Relaxed point defects in Al4SiC4 (P63mc)

Each is one defect in a periodic cell, named by the atoms that it adds and removes. Nearby atoms may have rearranged, and its site needn't be the most stable one. Unless it was free, the lattice is the bulk crystal's, which may come from another functional.

Cr in place of one Al atom (Al55C56CrSi14, charge +3, atomic moments summing to 1.5 μB), loosely relaxed in r2SCAN:
126
Lattice="-6.5519 -5.6741 0 -8.1899 2.8371 0 -1.638 2.8371 -21.6893" pbc="T T T"
Cr -8.182 -2.84 -21.612
Al -11.478 -0.943 -19.886
Al -13.102 1.912 -19.89
Al -9.828 1.885 -19.891
Al -6.556 1.895 -19.891
Al -8.191 -0.898 -19.825
Al -3.315 1.873 -19.823
Al -8.152 4.711 -19.795
C -8.194 -2.832 -19.652
C -13.104 0.021 -19.581
C -9.842 -0.001 -19.574
C -6.55 0.009 -19.58
C -11.461 2.833 -19.582
C -8.196 2.831 -19.581
C -4.927 2.844 -19.574
Si -8.2 -2.825 -17.681
Si -13.099 0.025 -17.706
Si -9.849 0.013 -17.706
Si -6.549 0.013 -17.707
Si -11.466 2.834 -17.709
Si -8.198 2.829 -17.706
Si -4.937 2.854 -17.706
C -14.747 -0.93 -17.162
C -8.194 -0.943 -17.152
C -3.272 1.908 -17.155
C -11.471 -0.934 -17.128
C -13.1 1.908 -17.13
C -9.827 1.9 -17.129
C -6.554 1.898 -17.127
Al -14.741 -0.941 -15.172
Al -11.464 -0.943 -15.161
Al -8.187 -0.944 -15.169
Al -4.91 -0.941 -15.162
Al -9.823 1.895 -15.161
Al -6.549 1.893 -15.16
Al -3.27 1.896 -15.17
C -8.189 -2.837 -14.204
C -13.106 -0.001 -14.2
C -9.825 -0.001 -14.198
C -6.554 -0.001 -14.199
C -3.275 0.004 -14.199
C -8.188 2.842 -14.2
C -4.91 2.835 -14.199
Al -13.11 -1.892 -13.184
Al -9.831 -1.894 -13.186
Al -6.555 -1.894 -13.186
Al -11.469 0.944 -13.186
Al -8.192 0.941 -13.184
Al -4.914 0.945 -13.184
Al -9.829 3.782 -13.185
C -13.102 -1.898 -11.267
C -9.826 -1.898 -11.268
C -6.55 -1.898 -11.268
C -11.464 0.939 -11.269
C -8.188 0.94 -11.268
C -4.912 0.939 -11.267
C -1.636 0.94 -11.268
Al -8.192 -2.839 -10.906
Al -13.106 -0.002 -10.906
Al -9.83 -0.001 -10.908
Al -6.554 -0.002 -10.907
Al -3.277 -0.001 -10.906
Al -8.192 2.835 -10.904
Al -4.916 2.835 -10.907
Al -13.096 -1.899 -9.066
Al -9.821 -1.899 -9.072
Al -6.545 -1.899 -9.07
Al -11.459 0.937 -9.07
Al -8.183 0.937 -9.067
Al -4.906 0.938 -9.071
Al -1.631 0.938 -9.067
C -11.461 -2.841 -8.739
C -8.186 -2.84 -8.738
C -13.101 -0.003 -8.74
C -9.825 -0.005 -8.74
C -6.547 -0.004 -8.74
C -3.272 -0.004 -8.74
C -8.186 2.833 -8.741
Si -11.465 -2.84 -6.871
Si -8.189 -2.841 -6.87
Si -4.913 -2.839 -6.872
Si -9.828 -0.006 -6.872
Si -6.55 -0.005 -6.872
Si -3.277 -0.004 -6.872
Si -8.189 2.833 -6.873
C -13.108 -1.897 -6.284
C -9.832 -1.9 -6.272
C -6.556 -1.897 -6.275
C -11.47 0.938 -6.278
C -8.194 0.937 -6.285
C -4.917 0.939 -6.276
C -1.644 0.938 -6.283
Al -13.102 -1.887 -4.33
Al -9.831 -1.896 -4.311
Al -6.555 -1.898 -4.316
Al -3.277 -1.89 -4.319
Al -8.195 0.933 -4.332
Al -4.923 0.945 -4.316
Al -1.649 0.945 -4.328
C -11.476 -2.839 -3.313
C -8.186 -2.846 -3.314
C -4.92 -2.84 -3.321
C -9.824 0.005 -3.322
C -6.554 0.012 -3.314
C -3.268 -0.005 -3.315
C -8.189 2.834 -3.341
Al -6.544 -3.809 -2.357
Al -9.8 1.9 -2.358
Al -6.572 1.911 -2.358
Al -9.83 -3.787 -2.325
Al -11.462 -0.934 -2.329
Al -8.183 -0.95 -2.328
Al -4.911 -0.945 -2.33
C -6.571 -3.86 -0.392
C -9.854 -3.787 -0.403
C -8.182 -0.957 -0.411
C -11.458 -0.905 -0.413
C -4.925 -0.946 -0.409
C -1.576 -0.885 -0.389
C -6.616 1.951 -0.388
Al -11.458 -2.79 -0.026
Al -8.219 -2.846 -0.024
Al -4.914 -2.838 -0.034
Al -9.806 -0.003 -0.036
Al -6.567 -0.007 -0.03
Al -3.29 0.009 -0.02

Cr in place of one Al atom (Al55C56CrSi14, charge +1, atomic moments summing to 1.8 μB), loosely relaxed in r2SCAN:
126
Lattice="-6.5519 -5.6741 0 -8.1899 2.8371 0 -1.638 2.8371 -21.6893" pbc="T T T"
Al -11.484 -0.962 -19.937
Cr -8.184 -0.943 -19.858
Al -13.088 1.886 -19.937
Al -9.827 1.912 -19.934
Al -6.566 1.919 -19.935
Al -3.3 1.888 -19.934
Al -8.17 4.734 -19.93
C -8.197 -2.837 -19.583
C -13.097 0.007 -19.583
C -9.826 -0.009 -19.582
C -6.549 0.006 -19.582
C -11.464 2.843 -19.582
C -8.201 2.848 -19.583
C -4.924 2.831 -19.582
Si -8.195 -2.853 -17.701
Si -13.103 0.008 -17.719
Si -9.846 0.013 -17.698
Si -6.539 0.018 -17.699
Si -11.47 2.844 -17.717
Si -8.197 2.844 -17.72
Si -4.921 2.841 -17.719
C -8.184 -0.941 -17.177
C -14.736 -0.938 -17.127
C -11.463 -0.94 -17.125
C -13.1 1.901 -17.126
C -9.828 1.898 -17.126
C -6.551 1.9 -17.124
C -3.274 1.898 -17.125
Al -14.734 -0.943 -15.157
Al -11.462 -0.946 -15.156
Al -8.184 -0.945 -15.173
Al -4.908 -0.944 -15.157
Al -9.823 1.895 -15.156
Al -6.548 1.895 -15.155
Al -3.273 1.893 -15.156
C -8.188 -2.833 -14.2
C -13.101 0 -14.191
C -9.821 -0.003 -14.201
C -6.554 -0.003 -14.2
C -3.275 0.001 -14.191
C -8.189 2.838 -14.192
C -4.914 2.836 -14.191
Al -13.107 -1.894 -13.164
Al -9.828 -1.892 -13.168
Al -6.557 -1.892 -13.168
Al -11.469 0.944 -13.166
Al -8.192 0.94 -13.168
Al -4.915 0.944 -13.165
Al -9.83 3.779 -13.166
C -13.101 -1.899 -11.258
C -9.825 -1.899 -11.261
C -6.549 -1.898 -11.261
C -11.462 0.938 -11.26
C -8.187 0.938 -11.261
C -4.912 0.937 -11.259
C -1.636 0.939 -11.26
Al -8.186 -2.842 -10.899
Al -13.1 -0.006 -10.9
Al -9.823 -0.007 -10.898
Al -6.548 -0.006 -10.897
Al -3.272 -0.006 -10.899
Al -8.186 2.831 -10.9
Al -4.91 2.831 -10.899
Al -13.102 -1.896 -9.062
Al -9.826 -1.896 -9.06
Al -6.55 -1.896 -9.06
Al -11.463 0.941 -9.059
Al -8.187 0.941 -9.059
Al -4.911 0.941 -9.057
Al -1.635 0.942 -9.06
C -11.462 -2.84 -8.731
C -8.186 -2.84 -8.732
C -13.1 -0.003 -8.732
C -9.824 -0.003 -8.731
C -6.548 -0.004 -8.731
C -3.271 -0.004 -8.731
C -8.186 2.834 -8.732
Si -11.46 -2.844 -6.87
Si -8.184 -2.845 -6.872
Si -4.908 -2.845 -6.872
Si -9.822 -0.007 -6.87
Si -6.546 -0.008 -6.871
Si -3.271 -0.007 -6.87
Si -8.184 2.83 -6.871
C -13.106 -1.9 -6.27
C -9.827 -1.901 -6.269
C -6.553 -1.902 -6.269
C -11.469 0.936 -6.27
C -8.191 0.938 -6.27
C -4.915 0.937 -6.273
C -1.639 0.937 -6.27
Al -13.115 -1.89 -4.314
Al -9.837 -1.893 -4.315
Al -6.556 -1.903 -4.314
Al -3.278 -1.89 -4.316
Al -8.192 0.939 -4.316
Al -4.919 0.944 -4.32
Al -1.636 0.947 -4.314
C -11.467 -2.836 -3.322
C -8.184 -2.842 -3.306
C -4.922 -2.841 -3.306
C -9.828 0.001 -3.323
C -6.554 0 -3.322
C -3.277 0.001 -3.322
C -8.191 2.845 -3.307
Al -9.826 -3.783 -2.33
Al -6.548 -3.783 -2.292
Al -11.464 -0.943 -2.33
Al -8.187 -0.946 -2.329
Al -4.914 -0.941 -2.33
Al -1.636 -0.943 -2.33
Al -6.549 1.894 -2.33
C -9.83 -3.78 -0.412
C -11.465 -0.938 -0.413
C -8.191 -0.943 -0.411
C -4.919 -0.938 -0.413
C -1.641 -0.94 -0.414
C -6.553 1.9 -0.413
C -6.55 -3.778 -0.33
Al -11.468 -2.831 -0.082
Al -8.203 -2.83 -0.055
Al -4.902 -2.823 -0.057
Al -9.828 0.006 -0.083
Al -6.558 0.009 -0.081
Al -3.281 0.002 -0.083
Al -8.194 2.827 -0.052

Cr in place of one Al atom (Al55C56CrSi14, charge -1, atomic moments summing to 3.1 μB), loosely relaxed in r2SCAN:
126
Lattice="-6.5519 -5.6741 0 -8.1899 2.8371 0 -1.638 2.8371 -21.6893" pbc="T T T"
Al -11.473 -0.947 -19.893
Al -8.196 -0.949 -19.883
Al -13.109 1.889 -19.892
Al -9.833 1.892 -19.892
Al -6.556 1.89 -19.891
Al -3.283 1.888 -19.895
Al -8.194 4.725 -19.894
C -8.197 -2.848 -19.598
C -13.111 -0.003 -19.576
C -9.839 0 -19.591
C -6.556 -0.002 -19.585
C -11.474 2.833 -19.576
C -8.195 2.833 -19.576
C -4.92 2.835 -19.575
Si -8.203 -2.838 -17.723
Si -13.114 0 -17.705
Si -9.84 -0.005 -17.716
Si -6.559 -0.001 -17.711
Si -11.475 2.837 -17.705
Si -8.199 2.838 -17.705
Si -4.921 2.839 -17.704
C -8.206 -0.963 -17.202
C -14.746 -0.946 -17.121
C -11.472 -0.94 -17.117
C -13.103 1.893 -17.114
C -9.831 1.894 -17.116
C -6.551 1.895 -17.113
C -3.277 1.89 -17.122
Al -14.751 -0.915 -15.149
Al -11.424 -0.93 -15.147
Cr -8.146 -0.934 -15.148
Al -4.93 -0.935 -15.14
Al -9.816 1.881 -15.144
Al -6.547 1.883 -15.14
Al -3.255 1.923 -15.15
C -13.112 0 -14.176
C -3.271 0.011 -14.18
C -8.173 2.836 -14.182
C -4.903 2.853 -14.182
C -8.185 -2.905 -14.139
C -9.886 0.061 -14.119
C -6.48 0.055 -14.102
Al -13.103 -1.886 -13.191
Al -9.809 -1.876 -13.204
Al -6.556 -1.899 -13.188
Al -8.187 0.946 -13.191
Al -11.477 0.967 -13.175
Al -4.891 0.967 -13.169
Al -9.822 3.762 -13.181
C -13.096 -1.893 -11.268
C -9.818 -1.889 -11.274
C -6.547 -1.893 -11.264
C -11.469 0.948 -11.252
C -8.182 0.943 -11.264
C -1.628 0.938 -11.257
C -4.898 0.951 -11.247
Al -11.454 -2.831 -10.923
Al -8.184 -2.841 -10.928
Al -13.1 -0.002 -10.919
Al -9.824 0.004 -10.935
Al -6.539 0.002 -10.935
Al -3.266 0 -10.91
Al -8.178 2.834 -10.924
Al -13.097 -1.892 -9.083
Al -9.819 -1.888 -9.088
Al -6.548 -1.889 -9.088
Al -11.463 0.945 -9.084
Al -8.183 0.943 -9.092
Al -4.907 0.949 -9.086
Al -1.629 0.944 -9.08
C -11.456 -2.832 -8.737
C -8.183 -2.836 -8.738
C -13.1 0 -8.736
C -9.821 0.003 -8.739
C -6.543 0.002 -8.738
C -3.268 0.001 -8.732
C -8.18 2.835 -8.737
Si -11.456 -2.839 -6.88
Si -8.183 -2.841 -6.88
Si -4.907 -2.841 -6.879
Si -9.819 -0.004 -6.882
Si -6.543 -0.005 -6.882
Si -3.268 -0.004 -6.878
Si -8.181 2.831 -6.88
C -13.103 -1.898 -6.274
C -9.827 -1.897 -6.274
C -6.551 -1.899 -6.274
C -11.464 0.939 -6.275
C -8.188 0.939 -6.275
C -4.914 0.941 -6.274
C -1.636 0.939 -6.274
Al -13.108 -1.895 -4.317
Al -9.833 -1.893 -4.318
Al -6.556 -1.894 -4.317
Al -3.281 -1.894 -4.318
Al -8.194 0.943 -4.318
Al -4.919 0.943 -4.317
Al -1.643 0.944 -4.317
C -11.467 -2.838 -3.335
C -8.193 -2.837 -3.336
C -4.915 -2.838 -3.336
C -9.829 0 -3.335
C -6.553 -0.001 -3.335
C -3.278 -0.001 -3.335
C -8.192 2.835 -3.337
Al -9.826 -3.782 -2.319
Al -6.551 -3.783 -2.324
Al -11.464 -0.945 -2.32
Al -8.189 -0.945 -2.32
Al -4.912 -0.946 -2.32
Al -1.637 -0.945 -2.32
Al -6.55 1.892 -2.321
C -9.833 -3.781 -0.412
C -6.557 -3.782 -0.42
C -11.471 -0.945 -0.413
C -8.195 -0.943 -0.413
C -4.919 -0.945 -0.412
C -1.645 -0.945 -0.414
C -6.555 1.892 -0.415
Al -11.473 -2.837 -0.047
Al -8.194 -2.837 -0.046
Al -4.923 -2.839 -0.048
Al -9.835 0 -0.045
Al -6.557 0 -0.045
Al -3.283 0.001 -0.046
Al -8.196 2.838 -0.047

Cr in place of one Al atom (Al55C56CrSi14, charge -3, atomic moments summing to 3.4 μB), loosely relaxed in r2SCAN:
126
Lattice="-6.5519 -5.6741 0 -8.1899 2.8371 0 -1.638 2.8371 -21.6893" pbc="T T T"
Al -11.471 -0.926 -19.914
Al -13.099 1.907 -19.914
Al -9.829 1.913 -19.913
Al -6.547 1.911 -19.912
Al -3.279 1.905 -19.914
Al -8.189 4.74 -19.912
Al -8.189 -0.929 -19.83
C -8.192 -2.839 -19.607
C -13.11 0.016 -19.58
C -9.843 0.025 -19.608
C -6.536 0.023 -19.606
C -8.188 2.848 -19.58
C -11.467 2.853 -19.58
C -4.913 2.857 -19.581
Si -8.194 -2.807 -17.726
Si -13.11 0.016 -17.706
Si -9.817 0.011 -17.728
Si -6.564 0.012 -17.726
Si -11.467 2.853 -17.706
Si -8.191 2.85 -17.705
Si -4.913 2.856 -17.707
C -8.185 -0.926 -17.274
C -14.743 -0.931 -17.118
C -11.463 -0.924 -17.119
C -13.098 1.909 -17.114
C -9.823 1.908 -17.116
C -6.541 1.908 -17.118
C -3.269 1.907 -17.117
Al -14.774 -0.915 -15.14
Al -11.42 -0.927 -15.142
Cr -8.201 -0.937 -15.134
Al -4.943 -0.928 -15.135
Al -6.548 1.844 -15.139
Al -9.812 1.854 -15.135
Al -3.238 1.93 -15.137
C -13.129 -0.008 -14.171
C -3.273 0.002 -14.166
C -8.174 2.814 -14.172
C -4.901 2.853 -14.171
C -8.19 -2.961 -14.092
C -9.937 0.069 -14.08
C -6.438 0.064 -14.087
Al -13.11 -1.901 -13.207
Al -9.791 -1.87 -13.207
Al -6.599 -1.875 -13.205
Al -8.183 0.893 -13.207
Al -11.5 0.961 -13.17
Al -4.881 0.966 -13.167
Al -9.828 3.74 -13.169
C -13.102 -1.907 -11.269
C -9.82 -1.901 -11.266
C -6.557 -1.903 -11.265
C -8.185 0.924 -11.265
C -11.483 0.935 -11.238
C -4.896 0.943 -11.234
C -1.632 0.913 -11.237
Al -8.188 -2.861 -10.938
Al -13.113 -0.016 -10.928
Al -9.833 -0.007 -10.944
Al -6.538 -0.01 -10.939
Al -3.271 -0.015 -10.899
Al -8.18 2.813 -10.928
Al -4.905 2.835 -10.926
Al -13.102 -1.905 -9.08
Al -9.819 -1.9 -9.089
Al -6.556 -1.901 -9.089
Al -11.472 0.929 -9.081
Al -8.187 0.924 -9.092
Al -4.91 0.94 -9.08
Al -1.631 0.926 -9.08
C -8.187 -2.853 -8.729
C -11.458 -2.841 -8.728
C -13.109 -0.014 -8.728
C -9.827 -0.01 -8.731
C -6.545 -0.012 -8.727
C -3.273 -0.013 -8.721
C -8.181 2.817 -8.73
Si -11.458 -2.852 -6.865
Si -8.184 -2.857 -6.867
Si -4.911 -2.857 -6.865
Si -9.822 -0.018 -6.869
Si -6.545 -0.021 -6.865
Si -3.272 -0.019 -6.863
Si -8.183 2.813 -6.867
C -13.106 -1.915 -6.264
C -9.828 -1.912 -6.264
C -6.553 -1.916 -6.262
C -11.467 0.922 -6.265
C -8.19 0.921 -6.263
C -4.916 0.927 -6.262
C -1.638 0.922 -6.265
Al -13.109 -1.902 -4.298
Al -9.832 -1.901 -4.298
Al -6.555 -1.902 -4.296
Al -3.28 -1.901 -4.298
Al -8.192 0.933 -4.297
Al -4.919 0.936 -4.295
Al -1.641 0.935 -4.299
C -11.467 -2.836 -3.333
C -8.192 -2.837 -3.338
C -4.912 -2.837 -3.337
C -9.828 0 -3.333
C -6.552 -0.001 -3.332
C -3.276 0 -3.334
C -8.19 2.835 -3.338
Al -9.821 -3.77 -2.342
Al -6.548 -3.772 -2.345
Al -11.464 -0.933 -2.342
Al -8.186 -0.938 -2.341
Al -4.91 -0.937 -2.341
Al -1.632 -0.932 -2.342
Al -6.552 1.904 -2.341
C -9.828 -3.761 -0.423
C -6.551 -3.761 -0.434
C -11.466 -0.924 -0.423
C -8.189 -0.925 -0.423
C -4.914 -0.925 -0.423
C -1.638 -0.923 -0.423
C -6.553 1.913 -0.423
Al -6.553 -5.644 -0.054
Al -11.468 -2.818 -0.071
Al -8.182 -2.823 -0.054
Al -4.923 -2.823 -0.052
Al -9.829 0.02 -0.07
Al -6.553 0.02 -0.069
Al -3.277 0.021 -0.07

Cr in place of one Al atom (Al55C56CrSi14, charge -2, atomic moments summing to 3.5 μB), loosely relaxed in r2SCAN:
126
Lattice="-6.5519 -5.6741 0 -8.1899 2.8371 0 -1.638 2.8371 -21.6893" pbc="T T T"
Al -11.469 -0.939 -19.885
Al -13.096 1.894 -19.886
Al -9.827 1.902 -19.887
Al -6.545 1.899 -19.884
Al -3.277 1.893 -19.886
Al -8.187 4.728 -19.885
Al -8.188 -0.94 -19.774
C -8.189 -2.851 -19.601
C -13.107 0.003 -19.574
C -9.843 0.014 -19.599
C -6.533 0.012 -19.598
C -11.465 2.842 -19.574
C -8.186 2.837 -19.574
C -4.911 2.845 -19.575
Si -8.191 -2.82 -17.715
Si -13.105 0.007 -17.697
Si -9.82 0.004 -17.715
Si -6.56 0.002 -17.713
Si -11.465 2.845 -17.697
Si -8.19 2.843 -17.696
Si -4.913 2.845 -17.697
C -8.185 -0.936 -17.281
C -14.739 -0.939 -17.119
C -11.461 -0.936 -17.118
C -13.095 1.9 -17.116
C -9.822 1.901 -17.117
C -6.543 1.898 -17.119
C -3.268 1.9 -17.118
Al -14.774 -0.918 -15.138
Al -11.422 -0.929 -15.14
Cr -8.206 -0.935 -15.14
Al -4.942 -0.929 -15.135
Al -6.548 1.843 -15.139
Al -9.812 1.855 -15.134
Al -3.238 1.928 -15.137
C -13.129 -0.007 -14.177
C -3.274 0.002 -14.172
C -8.174 2.815 -14.177
C -4.902 2.853 -14.175
C -8.192 -2.959 -14.096
C -9.937 0.069 -14.084
C -6.44 0.062 -14.093
Al -13.11 -1.898 -13.212
Al -9.793 -1.868 -13.214
Al -6.601 -1.873 -13.214
Al -8.183 0.898 -13.214
Al -11.501 0.963 -13.176
Al -4.883 0.967 -13.174
Al -9.83 3.742 -13.175
C -13.103 -1.899 -11.276
C -9.822 -1.893 -11.274
C -6.559 -1.895 -11.273
C -8.186 0.932 -11.273
C -11.485 0.944 -11.244
C -1.633 0.921 -11.244
C -4.898 0.951 -11.243
Al -8.189 -2.853 -10.955
Al -9.835 0.002 -10.96
Al -6.539 -0.001 -10.955
Al -13.115 -0.007 -10.943
Al -3.273 -0.007 -10.913
Al -8.181 2.821 -10.941
Al -4.907 2.843 -10.941
Al -13.104 -1.896 -9.097
Al -9.821 -1.89 -9.11
Al -6.558 -1.892 -9.108
Al -11.473 0.939 -9.099
Al -8.189 0.933 -9.11
Al -4.913 0.949 -9.098
Al -1.632 0.937 -9.098
C -11.46 -2.831 -8.738
C -8.189 -2.842 -8.737
C -13.111 -0.004 -8.736
C -9.829 0 -8.738
C -6.548 -0.002 -8.736
C -3.275 -0.003 -8.73
C -8.183 2.827 -8.737
Si -11.459 -2.839 -6.884
Si -8.186 -2.843 -6.885
Si -4.914 -2.844 -6.883
Si -9.824 -0.006 -6.885
Si -6.547 -0.007 -6.883
Si -3.272 -0.007 -6.882
Si -8.183 2.826 -6.883
C -13.106 -1.9 -6.273
C -9.83 -1.898 -6.272
C -6.555 -1.9 -6.271
C -11.469 0.937 -6.273
C -8.192 0.935 -6.272
C -4.916 0.94 -6.271
C -1.639 0.937 -6.273
Al -13.107 -1.893 -4.317
Al -9.832 -1.892 -4.317
Al -6.555 -1.892 -4.317
Al -3.279 -1.893 -4.317
Al -8.193 0.943 -4.317
Al -4.918 0.946 -4.315
Al -1.641 0.944 -4.318
C -11.466 -2.835 -3.335
C -8.191 -2.835 -3.34
C -4.911 -2.834 -3.34
C -9.828 0.001 -3.334
C -6.551 0.001 -3.335
C -3.275 0.002 -3.336
C -8.189 2.836 -3.34
Al -9.821 -3.778 -2.317
Al -6.547 -3.779 -2.323
Al -11.463 -0.94 -2.317
Al -8.185 -0.945 -2.317
Al -4.909 -0.945 -2.317
Al -1.63 -0.94 -2.317
Al -6.55 1.896 -2.317
C -9.825 -3.774 -0.413
C -6.549 -3.775 -0.429
C -11.465 -0.938 -0.413
C -8.187 -0.939 -0.413
C -4.911 -0.939 -0.413
C -1.636 -0.937 -0.413
C -6.551 1.899 -0.413
Al -6.551 -5.654 -0.025
Al -11.466 -2.831 -0.043
Al -8.177 -2.837 -0.025
Al -4.924 -2.838 -0.023
Al -9.827 0.007 -0.042
Al -6.55 0.005 -0.042
Al -3.275 0.008 -0.042

Cr in place of one Al atom (Al55C56CrSi14, atomic moments summing to 2.5 μB), loosely relaxed in r2SCAN:
126
Lattice="-6.5519 -5.6741 0 -8.1899 2.8371 0 -1.638 2.8371 -21.6893" pbc="T T T"
Al -11.47 -0.941 -19.908
Al -8.195 -0.938 -19.924
Al -13.109 1.897 -19.908
Al -9.832 1.898 -19.906
Al -6.557 1.898 -19.907
Al -3.281 1.899 -19.906
Al -8.192 4.736 -19.906
C -8.194 -2.83 -19.572
C -13.108 0.006 -19.58
C -9.833 0.004 -19.585
C -6.56 0.004 -19.579
C -11.472 2.843 -19.583
C -8.195 2.843 -19.582
C -4.92 2.842 -19.581
Si -8.2 -2.862 -17.712
Si -13.106 0.008 -17.718
Si -9.858 0.019 -17.721
Si -6.538 0.023 -17.717
Si -11.474 2.844 -17.719
Si -8.201 2.844 -17.719
Si -4.923 2.847 -17.718
C -14.739 -0.939 -17.12
C -11.471 -0.936 -17.121
C -8.205 -0.923 -17.144
C -13.102 1.902 -17.121
C -9.834 1.905 -17.123
C -6.549 1.907 -17.119
C -3.281 1.896 -17.118
Cr -8.151 -1.002 -15.163
Al -14.729 -0.935 -15.158
Al -11.449 -0.941 -15.16
Al -4.916 -0.945 -15.158
Al -9.818 1.89 -15.161
Al -6.543 1.892 -15.155
Al -3.278 1.899 -15.155
C -8.186 -2.848 -14.165
C -13.115 -0.003 -14.18
C -9.868 0.014 -14.169
C -6.499 0.012 -14.158
C -3.256 0.008 -14.179
C -8.181 2.829 -14.184
C -4.912 2.839 -14.177
Al -13.101 -1.898 -13.169
Al -9.835 -1.888 -13.172
Al -6.533 -1.896 -13.164
Al -11.48 0.943 -13.168
Al -8.188 0.915 -13.189
Al -4.889 0.945 -13.159
Al -9.819 3.762 -13.168
C -13.098 -1.899 -11.258
C -9.822 -1.897 -11.26
C -6.545 -1.897 -11.255
C -11.464 0.94 -11.255
C -8.184 0.936 -11.27
C -1.63 0.938 -11.257
C -4.904 0.942 -11.249
Al -8.183 -2.841 -10.907
Al -13.098 -0.008 -10.901
Al -9.822 -0.004 -10.909
Al -6.543 -0.004 -10.908
Al -3.268 -0.005 -10.9
Al -8.181 2.827 -10.909
Al -4.906 2.834 -10.902
Al -13.1 -1.896 -9.067
Al -9.822 -1.893 -9.064
Al -6.547 -1.894 -9.063
Al -11.462 0.942 -9.065
Al -8.185 0.94 -9.068
Al -4.908 0.944 -9.065
Al -1.63 0.943 -9.066
C -11.459 -2.837 -8.733
C -8.184 -2.839 -8.734
C -13.098 -0.003 -8.733
C -9.822 -0.001 -8.734
C -6.545 -0.001 -8.734
C -3.268 -0.001 -8.733
C -8.183 2.832 -8.735
Si -11.458 -2.842 -6.873
Si -8.184 -2.842 -6.873
Si -4.906 -2.842 -6.873
Si -9.819 -0.005 -6.873
Si -6.543 -0.005 -6.873
Si -3.268 -0.006 -6.873
Si -8.182 2.83 -6.873
C -13.104 -1.899 -6.276
C -9.828 -1.897 -6.274
C -6.552 -1.899 -6.276
C -11.465 0.938 -6.275
C -8.188 0.938 -6.274
C -4.912 0.939 -6.275
C -1.637 0.938 -6.275
Al -13.108 -1.892 -4.317
Al -9.833 -1.891 -4.316
Al -6.556 -1.893 -4.317
Al -3.279 -1.891 -4.317
Al -8.194 0.945 -4.316
Al -4.919 0.945 -4.317
Al -1.642 0.945 -4.317
C -11.468 -2.836 -3.334
C -8.192 -2.835 -3.335
C -4.914 -2.835 -3.335
C -9.828 0.003 -3.333
C -6.553 0.001 -3.333
C -3.277 0.002 -3.333
C -8.191 2.839 -3.334
Al -9.827 -3.779 -2.326
Al -6.55 -3.777 -2.331
Al -11.462 -0.942 -2.326
Al -8.188 -0.941 -2.325
Al -4.912 -0.941 -2.326
Al -1.636 -0.942 -2.325
Al -6.55 1.894 -2.325
C -9.834 -3.775 -0.415
C -6.556 -3.774 -0.419
C -11.469 -0.938 -0.415
C -8.194 -0.937 -0.414
C -4.917 -0.938 -0.415
C -1.641 -0.937 -0.413
C -6.556 1.899 -0.414
Al -11.472 -2.83 -0.056
Al -8.197 -2.83 -0.067
Al -4.918 -2.831 -0.07
Al -9.833 0.007 -0.052
Al -6.557 0.006 -0.056
Al -3.281 0.007 -0.055
Al -8.195 2.845 -0.069
